Relaxed surfaces of Pt2BiSb3 (R-3)

Miller indices refer to the conventional cell with roughly a = 9.3 Å, c = 11.4 Å. A slab's termination, or an adsorbate's site, needn't be the most stable one. Unless it was free, the lattice is the bulk crystal's, which may come from another functional.

A (10-11) slab (4 Bi, 8 Pt and 12 Sb atoms), relaxed in RPBE with the first 16 atoms held:
24
Lattice="6.6724 0 0 0.1473 6.6707 0 0 0 26.1879" pbc="T T F"
Bi 4.912 2.26 5.823
Sb 1.482 0.929 6.159
Pt 3.832 0.042 7.1
Pt 0.499 3.236 7.121
Bi 3.103 4.072 7.544
Sb 6.452 5.797 7.599
Sb 2.652 0.712 9.382
Sb 6.043 2.371 9.351
Pt 3.557 3.185 10.195
Pt 0.295 6.52 10.195
Sb 1.071 3.998 11.039
Sb 4.463 5.658 11.008
Bi 4.473 2.249 12.649
Sb 1.065 0.606 12.697
Pt 0.295 3.109 13.529
Pt 3.704 6.445 13.529
Sb 6.141 5.582 14.303
Bi 2.747 3.998 14.433
Sb 3.163 0.534 16.148
Sb 6.563 2.221 16.093
Pt 0.794 6.32 16.524
Pt 4.097 3.022 16.676
Sb 5.136 5.354 17.513
Sb 1.741 3.992 17.553

A (10-11) slab with CO added as an adsorbate (4 Bi, 1 C, 1 O, 8 Pt and 12 Sb atoms), relaxed in RPBE with the first 16 atoms held:
26
Lattice="6.6724 0 0 0.1473 6.6707 0 0 0 26.1879" pbc="T T F"
Sb 1.761 4.004 6.125
Sb 5.146 5.379 6.152
Pt 4.116 3.043 7.003
Pt 0.822 6.345 7.114
Sb 3.182 0.547 7.539
Sb 6.58 2.239 7.585
Bi 2.789 3.97 9.278
Sb 6.197 5.613 9.326
Pt 0.295 3.109 10.159
Pt 3.704 6.445 10.159
Sb 1.065 0.606 10.991
Bi 4.473 2.249 11.039
Sb 1.071 3.998 12.649
Sb 4.463 5.658 12.68
Pt 3.557 3.185 13.493
Pt 0.295 6.52 13.493
Sb 2.602 0.724 14.211
Sb 6.058 2.401 14.376
Sb 6.221 5.849 16.032
Bi 2.927 4.062 16.065
Pt 3.596 0.048 16.55
Pt 0.243 3.285 16.829
Sb 1.257 0.823 17.57
Bi 4.482 2.245 17.995
C 0.576 3.911 18.606
O 0.778 4.243 19.698

A (10-11) slab with CO added as an adsorbate (4 Bi, 1 C, 1 O, 8 Pt and 12 Sb atoms), relaxed in RPBE with the first 16 atoms held:
26
Lattice="6.6724 0 0 0.1473 6.6707 0 0 0 26.1879" pbc="T T F"
Bi 4.912 2.26 5.823
Sb 1.482 0.929 6.159
Pt 3.832 0.042 7.1
Pt 0.499 3.236 7.121
Bi 3.103 4.072 7.544
Sb 6.452 5.797 7.599
Sb 2.652 0.712 9.382
Sb 6.043 2.371 9.351
Pt 3.557 3.185 10.195
Pt 0.295 6.52 10.195
Sb 1.071 3.998 11.039
Sb 4.463 5.658 11.008
Bi 4.473 2.249 12.649
Sb 1.065 0.606 12.697
Pt 0.295 3.109 13.529
Pt 3.704 6.445 13.529
Sb 6.138 5.59 14.264
Bi 2.815 3.95 14.515
Sb 6.397 2.276 16.048
Sb 2.956 0.534 16.094
Pt 0.589 6.364 16.537
Pt 3.87 3.021 16.982
Sb 4.935 5.509 17.585
Sb 1.369 4.05 17.702
C 4.168 2.408 18.779
O 4.327 2.101 19.883

A (10-11) slab (4 Bi, 8 Pt and 12 Sb atoms), relaxed in RPBE with the first 16 atoms held:
24
Lattice="6.6724 0 0 0.1473 6.6707 0 0 0 26.1879" pbc="T T F"
Sb 1.761 4.004 6.125
Sb 5.146 5.379 6.152
Pt 4.116 3.043 7.003
Pt 0.822 6.345 7.114
Sb 3.182 0.547 7.539
Sb 6.58 2.239 7.585
Bi 2.789 3.97 9.278
Sb 6.197 5.613 9.326
Pt 0.295 3.109 10.159
Pt 3.704 6.445 10.159
Sb 1.065 0.606 10.991
Bi 4.473 2.249 11.039
Sb 1.071 3.998 12.649
Sb 4.463 5.658 12.68
Pt 3.557 3.185 13.493
Pt 0.295 6.52 13.493
Sb 2.616 0.729 14.256
Sb 5.995 2.344 14.288
Bi 3.087 4.076 16.13
Sb 6.437 5.776 16.074
Pt 3.82 0.035 16.536
Pt 0.487 3.216 16.511
Sb 1.484 0.926 17.486
Bi 4.91 2.243 17.811
